Relaxed structures: Pm-3m YZn(100) on R-3c LaAlO3(01-12)

5 cells of YZn(100) on 2 of LaAlO3(01-12), with [012] along [2-201]; the film is strained by −4.8% and −5.0% in the plane and +5.4% along its normal. The learned potential PET-MAD placed the film on the substrate, for up to three pairs of terminations. DFT then relaxed up to 6 Å on each side of the interface, with the rest of the substrate held and the rest of the film rigid, and the same atoms of each slab alone.

The interface (20 Al, 20 La, 60 O, 20 Y and 20 Zn atoms), relaxed in r2SCAN+rVV10:
140
Lattice="5.3394 5.3496 0 -5.3394 5.3496 0 0 0 48" pbc="T T F"
O -0.032 0.325 6.678
O -0.032 5.674 6.678
La -0.033 2.429 6.95
La -0.033 7.779 6.95
O -1.373 3.921 8.461
O 1.272 3.896 8.471
Al -0.04 5.266 8.47
O 1.272 9.245 8.471
O -1.373 9.271 8.461
Al -0.04 10.616 8.47
O -1.364 1.41 8.714
O 1.316 1.389 8.712
O 1.316 6.739 8.712
O -1.364 6.76 8.714
Al -2.706 2.71 8.795
Al 2.634 2.71 8.795
O -0.031 5.194 10.442
La -2.716 5.379 10.41
La 2.624 5.379 10.41
O -0.031 10.543 10.442
La -0.044 2.684 10.535
La -0.044 8.033 10.535
O -2.698 2.849 10.563
O 2.642 2.849 10.563
O 1.229 1.413 12.284
O -1.441 6.612 12.284
O 3.899 6.612 12.284
O 1.229 6.762 12.284
Al 2.639 2.675 12.39
Al -0.031 5.35 12.39
Al 5.309 5.35 12.39
Al 2.639 8.024 12.39
O -1.29 3.937 12.496
O -3.96 4.087 12.496
O 1.38 4.087 12.496
O -1.29 9.287 12.496
O -0.025 0.15 14.279
La -0.025 2.675 14.279
La -2.695 5.35 14.279
La 2.644 5.35 14.279
O -0.025 5.5 14.279
O -2.695 7.874 14.279
O 2.644 7.874 14.279
La -0.025 8.024 14.279
O 1.239 3.937 16.063
O -1.431 4.087 16.063
O 3.909 4.087 16.063
O 1.239 9.287 16.063
Al 2.649 2.675 16.169
Al -0.02 5.35 16.169
Al 5.319 5.35 16.169
Al 2.649 8.024 16.169
O -1.28 1.413 16.275
O -3.949 6.612 16.275
O 1.39 6.612 16.275
O -1.28 6.762 16.275
La -0.015 2.675 18.058
O -2.685 2.825 18.058
O 2.654 2.825 18.058
O -0.015 5.199 18.058
La -2.685 5.35 18.058
La 2.654 5.35 18.058
La -0.015 8.024 18.058
O -0.015 10.549 18.058
O 1.249 1.413 19.842
O -1.42 6.612 19.842
O 3.919 6.612 19.842
O 1.249 6.762 19.842
Al 2.656 2.684 19.922
Al 2.664 8.025 19.928
O -1.274 3.943 20.046
O 1.399 4.095 20.043
Al -0.008 5.343 19.953
Al 5.325 5.349 19.957
O -1.27 9.292 20.04
O -3.94 4.092 20.071
La -0.001 2.671 21.795
O -2.698 7.928 21.782
O 2.682 7.864 21.788
La 0.001 8.015 21.776
O -0.037 0.131 21.888
La -2.671 5.344 21.932
La 2.67 5.332 21.936
O 0.008 5.453 21.877
Al 2.657 2.662 23.569
Al 2.674 8.005 23.571
O 1.317 9.291 23.607
O -1.341 3.964 23.651
O 1.313 3.961 23.716
O -1.325 6.77 23.726
O -1.345 9.318 23.693
Al 0.012 0.019 23.843
O 1.328 1.403 23.795
Al -0.024 5.367 23.824
O 1.332 6.743 23.813
O -1.319 1.413 23.873
La -0.007 8.038 25.298
La 0.001 2.724 25.376
O -0.144 5.34 25.724
O 0.136 10.519 25.735
Y -4.484 5.181 27.719
Y -0.799 5.503 27.724
Y 2.42 7.206 28.341
Y 2.987 3.458 28.362
Y 0.02 2.672 29.23
Zn 0.05 8.033 29.979
Zn -2.367 4.065 30.126
Zn 1.26 5.125 30.066
Zn 4.151 5.554 30.069
Zn -2.956 6.616 30.149
Y -0.908 5.87 32.025
Y 3.139 3.638 32.055
Y -4.371 4.811 32.053
Y 2.261 7.042 32.052
Y 0.031 2.667 32.265
Zn -2.108 3.735 33.994
Zn 1.096 4.805 33.994
Zn 4.3 5.875 33.994
Zn -3.175 6.945 33.994
Zn 0.028 8.014 33.994
Y 0.028 2.665 35.866
Y 3.232 3.735 35.866
Y -4.243 4.805 35.866
Y -1.04 5.875 35.866
Y 2.164 6.945 35.866
Zn -2.109 3.736 37.746
Zn 1.094 4.806 37.746
Zn 4.298 5.876 37.746
Zn -3.177 6.946 37.746
Zn 0.026 8.016 37.746
Y 0.029 2.66 39.612
Y 3.233 3.73 39.612
Y -4.243 4.8 39.612
Y -1.039 5.87 39.612
Y 2.165 6.94 39.612
Zn -2.109 3.732 41.384
Zn 1.095 4.802 41.384
Zn 4.298 5.872 41.384
Zn -3.177 6.941 41.384
Zn 0.027 8.011 41.384

The strained slab of Pm-3m YZn(100) alone (20 Y and 20 Zn atoms), relaxed in r2SCAN+rVV10:
40
Lattice="5.3394 5.3496 0 -5.3394 5.3496 0 0 0 25.92" pbc="T T F"
Y 0.037 2.665 6.545
Y 3.239 3.736 6.55
Y -4.236 4.803 6.547
Y -1.034 5.875 6.544
Y 2.172 6.944 6.547
Zn -2.098 3.735 8.315
Zn 1.1 4.806 8.315
Zn 4.309 5.878 8.315
Zn -3.169 6.943 8.315
Zn 0.036 8.012 8.316
Y 0.036 2.666 10.156
Y 3.239 3.736 10.153
Y -4.236 4.804 10.154
Y -1.033 5.875 10.155
Y 2.172 6.945 10.155
Zn -2.1 3.735 12.029
Zn 1.103 4.805 12.029
Zn 4.307 5.875 12.029
Zn -3.168 6.945 12.029
Zn 0.035 8.015 12.029
Y 0.036 2.665 13.901
Y 3.239 3.735 13.901
Y -4.236 4.805 13.901
Y -1.032 5.875 13.901
Y 2.171 6.945 13.901
Zn -2.102 3.737 15.781
Zn 1.101 4.807 15.781
Zn 4.305 5.877 15.781
Zn -3.17 6.946 15.781
Zn 0.034 8.016 15.781
Y 0.036 2.661 17.647
Y 3.24 3.731 17.647
Y -4.235 4.801 17.647
Y -1.032 5.871 17.647
Y 2.172 6.941 17.647
Zn -2.102 3.732 19.419
Zn 1.102 4.802 19.419
Zn 4.306 5.872 19.419
Zn -3.169 6.942 19.419
Zn 0.034 8.012 19.419

The interface (20 Al, 20 La, 60 O, 20 Y and 20 Zn atoms), relaxed in r2SCAN+rVV10:
140
Lattice="5.3394 5.3496 0 -5.3394 5.3496 0 0 0 48" pbc="T T F"
O -0.032 0.325 7.19
O -0.032 5.674 7.19
La -0.033 2.429 7.462
La -0.033 7.779 7.462
O -1.373 3.921 8.973
O 1.272 3.896 8.983
Al -0.04 5.266 8.982
O 1.272 9.245 8.983
O -1.373 9.271 8.973
Al -0.04 10.616 8.982
O -1.364 1.41 9.226
O 1.316 1.389 9.223
O 1.316 6.739 9.223
O -1.364 6.76 9.226
Al -2.706 2.71 9.307
Al 2.634 2.71 9.307
La -2.716 5.379 10.922
La 2.624 5.379 10.922
La -0.044 2.684 11.047
O -0.031 5.194 10.954
La -0.044 8.033 11.047
O -0.031 10.543 10.954
O -2.698 2.849 11.075
O 2.642 2.849 11.075
O 1.229 1.413 12.795
O -1.441 6.612 12.795
O 3.899 6.612 12.795
O 1.229 6.762 12.795
Al 2.639 2.675 12.901
Al -0.031 5.35 12.901
Al 5.309 5.35 12.901
Al 2.639 8.024 12.901
O -1.29 3.937 13.008
O -3.96 4.087 13.008
O 1.38 4.087 13.008
O -1.29 9.287 13.008
O -0.025 0.15 14.791
La -0.025 2.675 14.791
La -2.695 5.35 14.791
La 2.644 5.35 14.791
O -0.025 5.5 14.791
O -2.695 7.874 14.791
O 2.644 7.874 14.791
La -0.025 8.024 14.791
O 1.239 3.937 16.574
O -1.431 4.087 16.574
O 3.909 4.087 16.574
O 1.239 9.287 16.574
Al 2.649 2.675 16.681
Al -0.02 5.35 16.681
Al 5.319 5.35 16.681
Al 2.649 8.024 16.681
O -1.28 1.413 16.787
O -3.949 6.612 16.787
O 1.39 6.612 16.787
O -1.28 6.762 16.787
La -0.015 2.675 18.57
O -2.685 2.825 18.57
O 2.654 2.825 18.57
O -0.015 5.199 18.57
La -2.685 5.35 18.57
La 2.654 5.35 18.57
La -0.015 8.024 18.57
O -0.015 10.549 18.57
O 1.249 1.413 20.353
Al -2.676 2.684 20.441
Al 2.662 2.677 20.439
O -1.42 6.612 20.353
O 3.919 6.612 20.353
O 1.249 6.762 20.353
O -1.264 3.939 20.548
Al -0.012 5.344 20.464
Al 5.331 5.345 20.46
O -3.935 4.093 20.56
O 1.406 4.098 20.575
O -1.268 9.288 20.553
La 0.001 2.675 22.308
O -2.666 7.873 22.296
O 2.664 7.933 22.317
La 0.008 8.012 22.299
O -0.006 0.117 22.361
La -2.661 5.325 22.439
La 2.665 5.355 22.436
O -0.025 5.454 22.399
Al -2.664 7.998 24.077
Al 2.675 8.015 24.143
O -1.355 9.327 24.132
O -1.287 1.444 24.23
O 1.31 3.919 24.179
O 1.297 9.32 24.158
Al -0.022 0.033 24.25
O 1.355 1.366 24.302
O -1.361 4.016 24.258
O 1.333 6.735 24.306
Al 0.031 5.35 24.352
O -1.299 6.771 24.373
La 0.053 2.6 25.931
La 0.014 8.135 25.862
O 5.167 5.319 26.135
O 0.043 5.141 26.274
Zn -2.095 4.783 26.689
Zn 3.529 5.314 27.36
Zn 2.578 7.872 27.612
Zn -4.468 5.494 27.854
Zn -2.243 7.004 27.879
Y 0.598 5.522 28.325
Y -2.581 4.62 29.724
Y -0.545 8.652 29.669
Y 1.454 2.542 29.985
Y 3.702 6.629 29.983
Zn -0.542 3.724 31.643
Zn 2.579 4.598 31.642
Zn -1.488 6.626 31.614
Zn -4.778 5.542 31.686
Zn 1.531 7.744 31.659
Y 1.602 2.439 33.519
Y -2.669 4.579 33.519
Y 0.534 5.649 33.519
Y 3.738 6.719 33.519
Y -0.534 8.859 33.519
Zn -0.534 3.509 35.391
Zn 2.67 4.579 35.391
Zn -4.805 5.649 35.391
Zn -1.601 6.719 35.391
Zn 1.602 7.789 35.391
Y 1.603 2.437 37.235
Y -2.668 4.577 37.235
Y 0.535 5.646 37.235
Y 3.739 6.716 37.235
Y -0.533 8.856 37.235
Zn -0.532 3.507 39.152
Zn 2.672 4.577 39.152
Zn -4.803 5.647 39.152
Zn -1.6 6.717 39.152
Zn 1.604 7.787 39.152
Y 1.606 2.432 40.91
Y -2.666 4.572 40.91
Y 0.538 5.642 40.91
Y 3.741 6.712 40.91
Y -0.53 8.851 40.91

The strained slab of Pm-3m YZn(100) alone (20 Y and 20 Zn atoms), relaxed in r2SCAN+rVV10:
40
Lattice="5.3394 5.3496 0 -5.3394 5.3496 0 0 0 25.92" pbc="T T F"
Zn -0.408 3.509 6.375
Zn 2.796 4.579 6.375
Zn -4.68 5.649 6.375
Zn -1.476 6.719 6.375
Zn 1.728 7.789 6.375
Y 1.728 2.439 8.194
Y -2.544 4.579 8.194
Y 0.66 5.649 8.194
Y 3.863 6.719 8.194
Y -0.408 8.859 8.194
Zn -0.408 3.509 10.112
Zn 2.796 4.579 10.112
Zn -4.68 5.649 10.112
Zn -1.476 6.719 10.112
Zn 1.728 7.789 10.112
Y 1.728 2.44 12.023
Y -2.544 4.579 12.023
Y 0.66 5.649 12.023
Y 3.863 6.719 12.023
Y -0.408 8.859 12.023
Zn -0.408 3.509 13.895
Zn 2.796 4.579 13.895
Zn -4.68 5.649 13.895
Zn -1.476 6.719 13.895
Zn 1.728 7.789 13.895
Y 1.729 2.437 15.739
Y -2.543 4.577 15.739
Y 0.661 5.647 15.739
Y 3.864 6.717 15.739
Y -0.407 8.857 15.739
Zn -0.406 3.508 17.656
Zn 2.797 4.578 17.656
Zn -4.678 5.648 17.656
Zn -1.474 6.718 17.656
Zn 1.729 7.787 17.656
Y 1.731 2.432 19.413
Y -2.54 4.572 19.413
Y 0.663 5.642 19.413
Y 3.867 6.712 19.413
Y -0.405 8.852 19.413
